Relaxed structures from a DFT study of Re on Ir's site at the coherent twin boundary on (111) in Ir (Fm-3m)

They can include metastable forms and reference structures, such as a clean host or a free molecule. Learned potentials proposed many of the starting structures, and made any amorphous part.

A guest at one site (Ir191Re), relaxed in r2SCAN:
192
Lattice="8.1569 -4.7094 0 0 9.4187 0 0 0 35.5277" pbc="T T T"
Ir 2.719 0 -0.003
Ir 5.44 -0.001 0
Ir 1.36 2.354 -0.003
Ir 4.078 2.354 -0.003
Ir 2.719 4.712 0
Ir 8.155 4.708 0
Ir 5.438 -3.14 2.217
Ir 1.36 -0.783 2.218
Ir 4.077 -0.783 2.218
Ir 6.795 -0.784 2.215
Ir 0.002 1.57 2.218
Ir 2.719 1.57 2.221
Ir 5.436 1.57 2.218
Ir 1.36 3.923 2.218
Ir 4.078 3.923 2.218
Ir 6.799 3.926 2.215
Ir 0 6.279 2.217
Ir 2.719 6.277 2.215
Ir 6.799 -3.923 4.443
Ir 5.436 -1.569 4.443
Ir 8.148 -1.565 4.424
Ir 1.361 0.786 4.448
Ir 4.077 0.786 4.448
Ir 6.796 0.786 4.443
Ir 2.719 3.137 4.448
Ir 5.447 3.145 4.424
Ir 1.359 5.492 4.443
Ir 4.079 5.492 4.443
Ir 0.002 7.85 4.443
Ir 2.719 7.839 4.424
Ir 4.076 -2.353 6.65
Ir 6.8 -2.354 6.65
Ir 5.443 -0.003 6.648
Ir 6.795 2.356 6.65
Ir 0.001 4.706 6.65
Ir 2.719 4.716 6.648
Ir 5.437 4.706 6.65
Ir 8.151 4.706 6.648
Ir 1.362 7.066 6.65
Ir 2.719 0.016 6.679
Ir 1.374 2.346 6.679
Ir 4.064 2.346 6.679
Ir 5.438 -3.14 8.878
Ir 1.364 -0.776 8.878
Ir 4.074 -0.776 8.878
Ir 6.798 -0.785 8.878
Ir 0.01 1.569 8.878
Re 2.719 1.57 8.878
Ir 5.428 1.569 8.878
Ir 1.365 3.916 8.878
Ir 4.073 3.916 8.878
Ir 6.796 3.924 8.878
Ir 0 6.279 8.878
Ir 2.719 6.28 8.878
Ir 4.076 -2.353 11.107
Ir 6.8 -2.354 11.107
Ir 2.719 0.016 11.078
Ir 5.443 -0.003 11.109
Ir 1.374 2.346 11.078
Ir 4.064 2.346 11.078
Ir 6.795 2.356 11.107
Ir 0.001 4.706 11.107
Ir 2.719 4.716 11.109
Ir 5.437 4.706 11.107
Ir 8.151 4.706 11.109
Ir 1.362 7.066 11.107
Ir 6.799 -3.923 13.314
Ir 5.436 -1.569 13.314
Ir 8.148 -1.565 13.332
Ir 1.361 0.786 13.309
Ir 4.077 0.786 13.309
Ir 6.796 0.786 13.314
Ir 2.719 3.137 13.309
Ir 5.447 3.145 13.332
Ir 1.359 5.492 13.314
Ir 4.079 5.492 13.314
Ir 0.002 7.85 13.314
Ir 2.719 7.839 13.332
Ir 5.438 -3.14 15.54
Ir 1.36 -0.783 15.539
Ir 4.077 -0.783 15.539
Ir 6.795 -0.784 15.542
Ir 0.002 1.57 15.539
Ir 2.719 1.57 15.536
Ir 5.436 1.57 15.539
Ir 1.36 3.923 15.539
Ir 4.078 3.923 15.539
Ir 6.799 3.926 15.542
Ir 0 6.279 15.54
Ir 2.719 6.277 15.542
Ir 4.078 -2.355 17.761
Ir 6.797 -2.355 17.761
Ir 2.719 0 17.76
Ir 5.44 -0.001 17.757
Ir 1.36 2.354 17.76
Ir 4.078 2.354 17.76
Ir 6.797 2.355 17.761
Ir 0 4.709 17.761
Ir 2.719 4.712 17.757
Ir 5.438 4.709 17.761
Ir 8.155 4.708 17.757
Ir 1.36 7.064 17.761
Ir 6.798 -3.925 19.98
Ir 2.719 -1.569 19.981
Ir 5.438 -1.57 19.98
Ir 1.36 0.785 19.98
Ir 4.078 0.785 19.98
Ir 6.797 0.785 19.98
Ir 0 3.139 19.981
Ir 2.719 3.139 19.98
Ir 5.438 3.139 19.981
Ir 1.36 5.494 19.98
Ir 4.078 5.494 19.98
Ir 0 7.849 19.98
Ir 5.438 -3.14 22.203
Ir 1.36 -0.785 22.203
Ir 4.078 -0.785 22.203
Ir 6.797 -0.785 22.204
Ir 0 1.57 22.203
Ir 2.719 1.57 22.207
Ir 5.438 1.57 22.203
Ir 1.359 3.924 22.203
Ir 4.078 3.924 22.203
Ir 6.797 3.924 22.204
Ir 0 6.279 22.203
Ir 2.719 6.279 22.204
Ir 4.079 -2.355 24.413
Ir 6.797 -2.355 24.413
Ir 0 0 24.412
Ir 2.719 0 24.413
Ir 5.438 0 24.412
Ir 1.359 2.355 24.413
Ir 4.079 2.355 24.413
Ir 6.797 2.355 24.413
Ir 0 4.709 24.413
Ir 2.719 4.709 24.412
Ir 5.438 4.709 24.413
Ir 1.359 7.064 24.413
Ir 6.797 -3.925 26.642
Ir 2.719 -1.57 26.642
Ir 5.438 -1.57 26.642
Ir 1.36 0.785 26.642
Ir 4.078 0.785 26.642
Ir 6.798 0.784 26.642
Ir 0 3.14 26.642
Ir 2.719 3.139 26.642
Ir 5.438 3.14 26.642
Ir 1.36 5.495 26.642
Ir 4.078 5.495 26.642
Ir -0.001 7.849 26.642
Ir 4.079 -2.355 28.872
Ir 6.797 -2.355 28.872
Ir 0 0 28.872
Ir 2.719 0 28.872
Ir 5.438 0 28.872
Ir 1.359 2.355 28.872
Ir 4.079 2.355 28.872
Ir 6.797 2.355 28.872
Ir 0 4.709 28.872
Ir 2.719 4.709 28.872
Ir 5.438 4.709 28.872
Ir 1.359 7.064 28.872
Ir 5.438 -3.14 31.081
Ir 1.36 -0.785 31.081
Ir 4.078 -0.785 31.081
Ir 6.797 -0.785 31.081
Ir 0 1.57 31.081
Ir 2.719 1.57 31.078
Ir 5.438 1.57 31.081
Ir 1.359 3.924 31.081
Ir 4.078 3.924 31.081
Ir 6.797 3.924 31.081
Ir 0 6.279 31.081
Ir 2.719 6.279 31.081
Ir 6.798 -3.925 33.304
Ir 2.719 -1.569 33.304
Ir 5.438 -1.57 33.304
Ir 1.36 0.785 33.305
Ir 4.078 0.785 33.305
Ir 6.797 0.785 33.304
Ir 0 3.139 33.304
Ir 2.719 3.139 33.305
Ir 5.438 3.139 33.304
Ir 1.36 5.494 33.304
Ir 4.078 5.494 33.304
Ir 0 7.849 33.304
Ir 4.078 -2.355 35.523
Ir 6.797 -2.355 35.523
Ir 6.797 2.355 35.523
Ir 0 4.709 35.523
Ir 5.438 4.709 35.523
Ir 1.36 7.064 35.523

A guest at one site (Ir191Re), relaxed in r2SCAN:
192
Lattice="8.1569 -4.7094 0 0 9.4187 0 0 0 35.5277" pbc="T T T"
Ir 0 0 0
Ir 5.438 0 -0.002
Ir 2.719 4.709 -0.002
Ir 5.43 -3.135 2.203
Ir 1.357 -0.784 2.222
Ir 4.076 -0.784 2.218
Ir 6.797 -0.787 2.218
Ir 0 1.567 2.222
Ir 2.727 1.574 2.203
Ir 5.44 1.571 2.218
Ir 1.359 3.922 2.218
Ir 4.08 3.926 2.218
Ir 6.8 3.926 2.222
Ir 0 6.27 2.203
Ir 2.717 6.28 2.218
Ir 2.724 -1.573 4.439
Ir 5.437 -1.571 4.443
Ir 4.078 0.786 4.443
Ir 6.799 0.785 4.443
Ir 0 3.145 4.439
Ir 2.719 3.139 4.443
Ir 5.433 3.137 4.439
Ir 1.358 5.494 4.443
Ir 4.079 5.495 4.443
Ir 6.808 -3.931 4.457
Ir 1.349 0.779 4.457
Ir 0 7.862 4.457
Ir 4.079 -2.355 6.648
Ir 6.81 -2.376 6.65
Ir 2.694 0 6.65
Ir 1.347 2.333 6.65
Ir 4.078 2.354 6.648
Ir 6.81 2.376 6.65
Ir 0 4.71 6.648
Ir 5.462 4.71 6.65
Ir 1.347 7.085 6.65
Re 0 0 6.669
Ir 5.438 0 6.651
Ir 2.719 4.709 6.651
Ir 5.432 -3.136 8.884
Ir 1.364 -0.787 8.863
Ir 4.079 -0.785 8.875
Ir 6.798 -0.784 8.875
Ir 0 1.575 8.863
Ir 2.724 1.573 8.884
Ir 5.437 1.57 8.875
Ir 1.359 3.925 8.875
Ir 4.078 3.924 8.875
Ir 6.793 3.922 8.863
Ir 0 6.273 8.884
Ir 2.72 6.279 8.875
Ir 4.076 -2.353 11.11
Ir 6.795 -2.357 11.108
Ir 0 0 11.105
Ir 2.719 0.003 11.108
Ir 5.438 0 11.108
Ir 1.362 2.353 11.108
Ir 4.081 2.356 11.11
Ir 6.801 2.353 11.108
Ir 0 4.707 11.11
Ir 2.719 4.709 11.108
Ir 5.438 4.713 11.108
Ir 1.356 7.063 11.108
Ir 6.797 -3.924 13.314
Ir 2.718 -1.569 13.316
Ir 5.437 -1.569 13.318
Ir 1.359 0.785 13.314
Ir 4.079 0.786 13.318
Ir 6.797 0.784 13.318
Ir 0 3.138 13.316
Ir 2.72 3.14 13.318
Ir 5.439 3.14 13.316
Ir 1.359 5.493 13.318
Ir 4.077 5.495 13.318
Ir 0 7.849 13.314
Ir 5.438 -3.14 15.54
Ir 1.359 -0.785 15.54
Ir 4.079 -0.785 15.54
Ir 6.797 -0.784 15.54
Ir 0 1.569 15.54
Ir 2.719 1.57 15.54
Ir 5.437 1.57 15.54
Ir 1.359 3.925 15.54
Ir 4.078 3.924 15.54
Ir 6.798 3.925 15.54
Ir 0 6.279 15.54
Ir 2.719 6.279 15.54
Ir 4.079 -2.355 17.76
Ir 6.797 -2.355 17.76
Ir 0 0 17.76
Ir 2.719 0 17.76
Ir 5.438 0 17.761
Ir 1.36 2.355 17.76
Ir 4.078 2.355 17.76
Ir 6.798 2.355 17.76
Ir 0 4.71 17.76
Ir 2.719 4.709 17.761
Ir 5.438 4.709 17.76
Ir 1.359 7.064 17.76
Ir 6.798 -3.925 19.981
Ir 2.719 -1.57 19.98
Ir 5.438 -1.57 19.98
Ir 1.359 0.785 19.981
Ir 4.078 0.785 19.98
Ir 6.797 0.785 19.98
Ir 0 3.14 19.98
Ir 2.719 3.139 19.98
Ir 5.438 3.139 19.98
Ir 1.359 5.494 19.98
Ir 4.079 5.494 19.98
Ir 0 7.849 19.981
Ir 5.438 -3.139 22.204
Ir 1.359 -0.785 22.204
Ir 4.078 -0.785 22.204
Ir 6.797 -0.785 22.204
Ir 0 1.57 22.204
Ir 2.719 1.57 22.204
Ir 5.438 1.57 22.204
Ir 1.359 3.925 22.204
Ir 4.078 3.924 22.204
Ir 6.798 3.925 22.204
Ir 0 6.279 22.204
Ir 2.719 6.279 22.204
Ir 4.079 -2.355 24.413
Ir 6.797 -2.355 24.413
Ir 0 0 24.412
Ir 2.719 0 24.413
Ir 5.438 0 24.413
Ir 1.36 2.355 24.413
Ir 4.078 2.355 24.413
Ir 6.797 2.354 24.413
Ir 0 4.71 24.413
Ir 2.719 4.709 24.413
Ir 5.438 4.709 24.413
Ir 1.36 7.064 24.413
Ir 6.798 -3.925 26.641
Ir 2.719 -1.57 26.643
Ir 5.438 -1.57 26.642
Ir 1.359 0.785 26.641
Ir 4.078 0.785 26.642
Ir 6.798 0.785 26.642
Ir 0 3.14 26.643
Ir 2.719 3.139 26.642
Ir 5.438 3.14 26.643
Ir 1.359 5.495 26.642
Ir 4.079 5.494 26.642
Ir 0 7.85 26.641
Ir 4.078 -2.355 28.872
Ir 6.797 -2.354 28.872
Ir 0 0 28.869
Ir 2.719 0 28.872
Ir 5.438 0 28.872
Ir 1.359 2.355 28.872
Ir 4.079 2.355 28.872
Ir 6.797 2.355 28.872
Ir 0 4.709 28.872
Ir 2.719 4.709 28.872
Ir 5.438 4.709 28.872
Ir 1.36 7.064 28.872
Ir 5.438 -3.14 31.08
Ir 1.358 -0.784 31.08
Ir 4.078 -0.785 31.081
Ir 6.797 -0.785 31.081
Ir 0 1.569 31.08
Ir 2.719 1.57 31.08
Ir 5.438 1.57 31.081
Ir 1.359 3.924 31.081
Ir 4.079 3.924 31.081
Ir 6.798 3.925 31.08
Ir 0 6.28 31.08
Ir 2.719 6.279 31.081
Ir 6.798 -3.925 33.304
Ir 2.721 -1.571 33.306
Ir 5.437 -1.57 33.302
Ir 1.359 0.785 33.304
Ir 4.078 0.785 33.302
Ir 6.798 0.785 33.302
Ir 0 3.142 33.306
Ir 2.719 3.139 33.302
Ir 5.436 3.139 33.306
Ir 1.359 5.494 33.302
Ir 4.078 5.495 33.302
Ir 0 7.849 33.304
Ir 4.078 -2.354 35.523
Ir 6.798 -2.355 35.523
Ir 2.719 0 35.523
Ir 1.359 2.354 35.523
Ir 4.079 2.355 35.523
Ir 6.798 2.355 35.523
Ir 0 4.708 35.523
Ir 5.438 4.709 35.523
Ir 1.359 7.064 35.523

A guest at one site (Ir191Re), relaxed in r2SCAN:
192
Lattice="8.1569 -4.7094 0 0 9.4187 0 0 0 35.5277" pbc="T T T"
Ir 4.077 -2.354 -0.002
Ir 0.002 0.001 0
Ir 2.717 0.001 0
Ir 5.436 0.001 -0.002
Ir 1.359 2.353 0
Ir 6.799 2.356 -0.002
Ir 0 4.707 -0.002
Ir 2.719 4.707 -0.002
Ir 5.44 4.71 -0.002
Ir 5.439 -3.138 2.218
Ir 1.359 -0.773 2.232
Ir 4.083 -0.788 2.214
Ir 6.797 -0.786 2.218
Ir 0.01 1.564 2.232
Ir 2.709 1.564 2.232
Ir 5.437 1.571 2.218
Ir 1.359 3.93 2.214
Ir 4.079 3.923 2.218
Ir 6.792 3.922 2.214
Ir 0.002 6.279 2.218
Ir 2.717 6.279 2.218
Ir 6.819 -3.924 4.44
Ir 2.708 -1.551 4.44
Ir 5.438 -1.57 4.44
Re 1.359 0.785 4.44
Ir 4.057 0.785 4.44
Ir 6.797 0.785 4.44
Ir 0.01 3.12 4.44
Ir 2.708 3.12 4.44
Ir 5.438 3.14 4.44
Ir 1.359 5.494 4.44
Ir 4.078 5.494 4.44
Ir 0.011 7.868 4.44
Ir 4.079 -2.353 6.647
Ir 0.013 0.007 6.633
Ir 2.706 0.007 6.633
Ir 5.437 -0.001 6.647
Ir 1.359 2.34 6.633
Ir 6.797 2.356 6.647
Ir 0.002 4.709 6.647
Ir 2.717 4.709 6.647
Ir 5.439 4.708 6.647
Ir 6.793 -2.352 6.651
Ir 4.083 2.357 6.651
Ir 1.359 7.059 6.651
Ir 5.439 -3.141 8.877
Ir 1.359 -0.784 8.874
Ir 4.086 -0.789 8.895
Ir 6.799 -0.786 8.877
Ir 0.001 1.569 8.874
Ir 2.718 1.569 8.874
Ir 5.436 1.568 8.877
Ir 1.359 3.934 8.895
Ir 4.076 3.924 8.877
Ir 6.79 3.92 8.895
Ir 0 6.281 8.877
Ir 2.719 6.281 8.877
Ir 6.798 -2.355 11.109
Ir 0 0 11.105
Ir 2.719 0 11.105
Ir 5.439 0 11.111
Ir 8.156 0.001 11.111
Ir 1.359 2.355 11.105
Ir 4.078 2.354 11.109
Ir 6.797 2.353 11.111
Ir 2.72 4.71 11.111
Ir 5.436 4.71 11.111
Ir 1.359 7.065 11.109
Ir 4.079 7.063 11.111
Ir 6.798 -3.924 13.318
Ir 2.718 -1.569 13.318
Ir 5.438 -1.57 13.319
Ir 1.359 0.785 13.316
Ir 4.078 0.785 13.318
Ir 6.797 0.785 13.315
Ir 0 3.139 13.318
Ir 2.719 3.139 13.318
Ir 5.438 3.14 13.319
Ir 1.359 5.494 13.319
Ir 4.078 5.494 13.315
Ir 0.001 7.85 13.318
Ir 5.438 -3.14 15.541
Ir 1.359 -0.785 15.541
Ir 4.079 -0.785 15.541
Ir 6.798 -0.785 15.541
Ir 0 1.57 15.541
Ir 2.719 1.57 15.541
Ir 5.438 1.57 15.541
Ir 1.359 3.925 15.541
Ir 4.078 3.924 15.541
Ir 6.797 3.924 15.541
Ir 0 6.279 15.541
Ir 2.719 6.279 15.541
Ir 4.078 -2.355 17.761
Ir 6.798 -2.355 17.761
Ir 0 0 17.76
Ir 2.719 0 17.76
Ir 5.438 0 17.761
Ir 1.359 2.355 17.76
Ir 4.078 2.354 17.761
Ir 6.797 2.355 17.761
Ir 0 4.709 17.761
Ir 2.719 4.709 17.761
Ir 5.438 4.709 17.761
Ir 1.359 7.064 17.761
Ir 6.797 -3.924 19.981
Ir 2.719 -1.57 19.981
Ir 5.438 -1.57 19.981
Ir 1.359 0.785 19.981
Ir 4.078 0.785 19.981
Ir 6.797 0.785 19.981
Ir 0 3.14 19.981
Ir 2.719 3.14 19.981
Ir 5.438 3.14 19.981
Ir 1.359 5.494 19.981
Ir 4.078 5.494 19.981
Ir 0 7.849 19.981
Ir 5.438 -3.14 22.204
Ir 1.359 -0.785 22.204
Ir 4.078 -0.785 22.204
Ir 6.797 -0.785 22.204
Ir 0 1.57 22.204
Ir 2.719 1.57 22.204
Ir 5.438 1.57 22.204
Ir 1.359 3.924 22.204
Ir 4.078 3.924 22.204
Ir 6.797 3.925 22.204
Ir 0 6.279 22.204
Ir 2.719 6.279 22.204
Ir 4.078 -2.355 24.413
Ir 6.797 -2.355 24.412
Ir 0 0 24.412
Ir 2.719 0 24.412
Ir 5.438 0 24.413
Ir 1.359 2.355 24.412
Ir 4.079 2.355 24.412
Ir 6.797 2.355 24.413
Ir 0 4.709 24.413
Ir 2.719 4.709 24.413
Ir 5.438 4.709 24.413
Ir 1.359 7.064 24.412
Ir 6.798 -3.924 26.642
Ir 2.718 -1.57 26.642
Ir 5.438 -1.57 26.643
Ir 1.359 0.785 26.64
Ir 4.078 0.785 26.642
Ir 6.797 0.785 26.642
Ir 0 3.139 26.642
Ir 2.719 3.139 26.642
Ir 5.438 3.139 26.643
Ir 1.359 5.494 26.643
Ir 4.078 5.494 26.642
Ir 0 7.849 26.642
Ir 4.078 -2.355 28.872
Ir 6.798 -2.355 28.871
Ir 0 0 28.871
Ir 2.719 0 28.871
Ir 5.438 0 28.872
Ir 1.359 2.354 28.871
Ir 4.078 2.354 28.871
Ir 6.797 2.355 28.872
Ir 0 4.709 28.872
Ir 2.719 4.709 28.872
Ir 5.438 4.709 28.872
Ir 1.359 7.065 28.871
Ir 5.438 -3.139 31.079
Ir 1.359 -0.784 31.08
Ir 4.08 -0.786 31.082
Ir 6.797 -0.785 31.079
Ir 0 1.57 31.08
Ir 2.719 1.57 31.08
Ir 5.438 1.57 31.079
Ir 1.359 3.926 31.082
Ir 4.079 3.924 31.079
Ir 6.796 3.924 31.082
Ir 0 6.279 31.079
Ir 2.719 6.279 31.079
Ir 6.798 -3.924 33.303
Ir 2.719 -1.57 33.303
Ir 5.437 -1.569 33.302
Ir 1.359 0.785 33.307
Ir 4.078 0.785 33.303
Ir 6.797 0.785 33.304
Ir 0 3.139 33.303
Ir 2.719 3.139 33.303
Ir 5.439 3.14 33.302
Ir 1.359 5.493 33.302
Ir 4.078 5.494 33.304
Ir 0 7.849 33.303
Ir 6.79 -2.35 35.509
Ir 4.086 2.359 35.509
Ir 1.359 7.055 35.509

A guest at one site (Ir191Re), relaxed in r2SCAN:
192
Lattice="8.1569 -4.7094 0 0 9.4187 0 0 0 35.5277" pbc="T T T"
Ir 4.077 -2.354 -0.002
Ir 6.799 -2.353 -0.002
Ir 2.719 0.012 0.014
Ir 1.37 2.349 0.014
Ir 4.068 2.349 0.014
Ir 6.796 2.356 -0.002
Ir -0.001 4.708 -0.002
Ir 5.438 4.708 -0.002
Ir 1.361 7.064 -0.002
Ir 5.438 -3.14 2.217
Ir 1.37 -0.766 2.217
Ir 4.068 -0.766 2.217
Ir 6.797 -0.785 2.217
Ir 0.022 1.57 2.217
Re 2.719 1.57 2.214
Ir 5.416 1.57 2.217
Ir 1.37 3.906 2.217
Ir 4.068 3.906 2.217
Ir 6.798 3.925 2.217
Ir 0 6.279 2.217
Ir 2.719 6.279 2.217
Ir 6.799 -3.925 4.439
Ir 5.438 -1.568 4.439
Ir 8.151 -1.567 4.442
Ir 1.37 0.791 4.424
Ir 4.068 0.791 4.424
Ir 6.796 0.784 4.439
Ir 2.719 3.127 4.424
Ir 5.443 3.143 4.442
Ir 1.361 5.493 4.439
Ir 4.077 5.493 4.439
Ir 2.719 7.843 4.442
Ir 0 7.851 4.439
Ir 4.079 -2.352 6.647
Ir 6.799 -2.356 6.647
Ir 2.719 0.002 6.646
Ir 1.361 2.354 6.646
Ir 4.077 2.354 6.646
Ir 6.796 2.353 6.647
Ir 0.002 4.708 6.647
Ir 5.436 4.708 6.647
Ir 1.359 7.066 6.647
Ir 5.445 -0.004 6.663
Ir 2.719 4.718 6.663
Ir 8.15 4.705 6.663
Ir 5.438 -3.14 8.876
Ir 1.36 -0.785 8.88
Ir 4.078 -0.785 8.88
Ir 6.796 -0.784 8.88
Ir 0 1.57 8.88
Ir 2.719 1.57 8.876
Ir 5.438 1.57 8.88
Ir 1.359 3.924 8.88
Ir 4.079 3.924 8.88
Ir 6.799 3.925 8.88
Ir 0 6.279 8.876
Ir 2.719 6.278 8.88
Ir 4.077 -2.355 11.108
Ir 6.798 -2.354 11.108
Ir 0 0 11.11
Ir 2.719 0 11.108
Ir 5.438 0 11.11
Ir 1.36 2.355 11.108
Ir 4.078 2.355 11.108
Ir 6.797 2.356 11.108
Ir -0.001 4.709 11.108
Ir 2.719 4.709 11.11
Ir 5.439 4.709 11.108
Ir 1.361 7.064 11.108
Ir 6.798 -3.925 13.317
Ir 2.719 -1.57 13.317
Ir 5.438 -1.57 13.317
Ir 1.36 0.785 13.317
Ir 4.078 0.785 13.317
Ir 6.797 0.785 13.317
Ir 0 3.14 13.317
Ir 2.719 3.14 13.317
Ir 5.438 3.14 13.317
Ir 1.36 5.494 13.317
Ir 4.078 5.494 13.317
Ir 0 7.849 13.317
Ir 5.438 -3.14 15.54
Ir 1.36 -0.785 15.54
Ir 4.078 -0.785 15.54
Ir 6.798 -0.785 15.541
Ir 0 1.57 15.54
Ir 2.719 1.57 15.54
Ir 5.438 1.57 15.54
Ir 1.359 3.924 15.54
Ir 4.079 3.924 15.54
Ir 6.797 3.924 15.541
Ir 0 6.279 15.54
Ir 2.719 6.279 15.541
Ir 4.078 -2.355 17.76
Ir 6.798 -2.355 17.76
Ir 0 0 17.761
Ir 2.719 0 17.761
Ir 5.438 0 17.761
Ir 1.36 2.355 17.761
Ir 4.078 2.355 17.761
Ir 6.797 2.355 17.76
Ir 0 4.709 17.76
Ir 2.719 4.709 17.761
Ir 5.438 4.709 17.76
Ir 1.36 7.064 17.76
Ir 6.797 -3.924 19.981
Ir 2.719 -1.57 19.981
Ir 5.438 -1.57 19.981
Ir 1.359 0.785 19.981
Ir 4.079 0.785 19.981
Ir 6.797 0.785 19.981
Ir 0 3.14 19.981
Ir 2.719 3.14 19.981
Ir 5.438 3.14 19.981
Ir 1.359 5.494 19.981
Ir 4.079 5.494 19.981
Ir 0 7.849 19.981
Ir 5.438 -3.14 22.204
Ir 1.36 -0.785 22.204
Ir 4.078 -0.785 22.204
Ir 6.797 -0.785 22.204
Ir 0 1.57 22.204
Ir 2.719 1.57 22.204
Ir 5.438 1.57 22.204
Ir 1.359 3.925 22.204
Ir 4.079 3.925 22.204
Ir 6.798 3.925 22.204
Ir 0 6.279 22.204
Ir 2.719 6.279 22.204
Ir 4.078 -2.355 24.413
Ir 6.797 -2.355 24.413
Ir 0 0 24.413
Ir 2.719 0 24.412
Ir 5.438 0 24.413
Ir 1.359 2.355 24.412
Ir 4.079 2.355 24.412
Ir 6.797 2.355 24.413
Ir 0 4.709 24.413
Ir 2.719 4.71 24.413
Ir 5.438 4.709 24.413
Ir 1.359 7.064 24.413
Ir 6.797 -3.925 26.642
Ir 2.719 -1.569 26.641
Ir 5.438 -1.57 26.642
Ir 1.361 0.786 26.642
Ir 4.077 0.786 26.642
Ir 6.797 0.785 26.642
Ir 0.001 3.139 26.641
Ir 2.719 3.138 26.642
Ir 5.437 3.139 26.641
Ir 1.36 5.494 26.642
Ir 4.078 5.494 26.642
Ir 0 7.849 26.642
Ir 4.078 -2.355 28.87
Ir 6.797 -2.354 28.87
Ir 2.719 0 28.872
Ir 5.44 -0.001 28.873
Ir 1.36 2.354 28.872
Ir 4.078 2.354 28.872
Ir 6.797 2.355 28.87
Ir 0 4.709 28.87
Ir 2.719 4.711 28.873
Ir 5.438 4.709 28.87
Ir 8.155 4.708 28.873
Ir 1.36 7.064 28.87
Ir 5.438 -3.14 31.081
Ir 1.36 -0.785 31.079
Ir 4.078 -0.785 31.079
Ir 6.796 -0.784 31.079
Ir 0.001 1.57 31.079
Ir 2.719 1.57 31.084
Ir 5.437 1.57 31.079
Ir 1.36 3.924 31.079
Ir 4.078 3.924 31.079
Ir 6.798 3.925 31.079
Ir 0 6.279 31.081
Ir 2.719 6.278 31.079
Ir 6.799 -3.923 33.305
Ir 5.436 -1.569 33.305
Ir 8.149 -1.565 33.289
Ir 1.361 0.786 33.307
Ir 4.077 0.786 33.307
Ir 6.796 0.786 33.305
Ir 2.719 3.138 33.307
Ir 5.446 3.144 33.289
Ir 1.359 5.492 33.305
Ir 4.078 5.492 33.305
Ir 0.002 7.85 33.305
Ir 2.719 7.839 33.289
Ir 5.443 -0.003 35.522
Ir 2.719 4.715 35.522
Ir 8.152 4.706 35.522
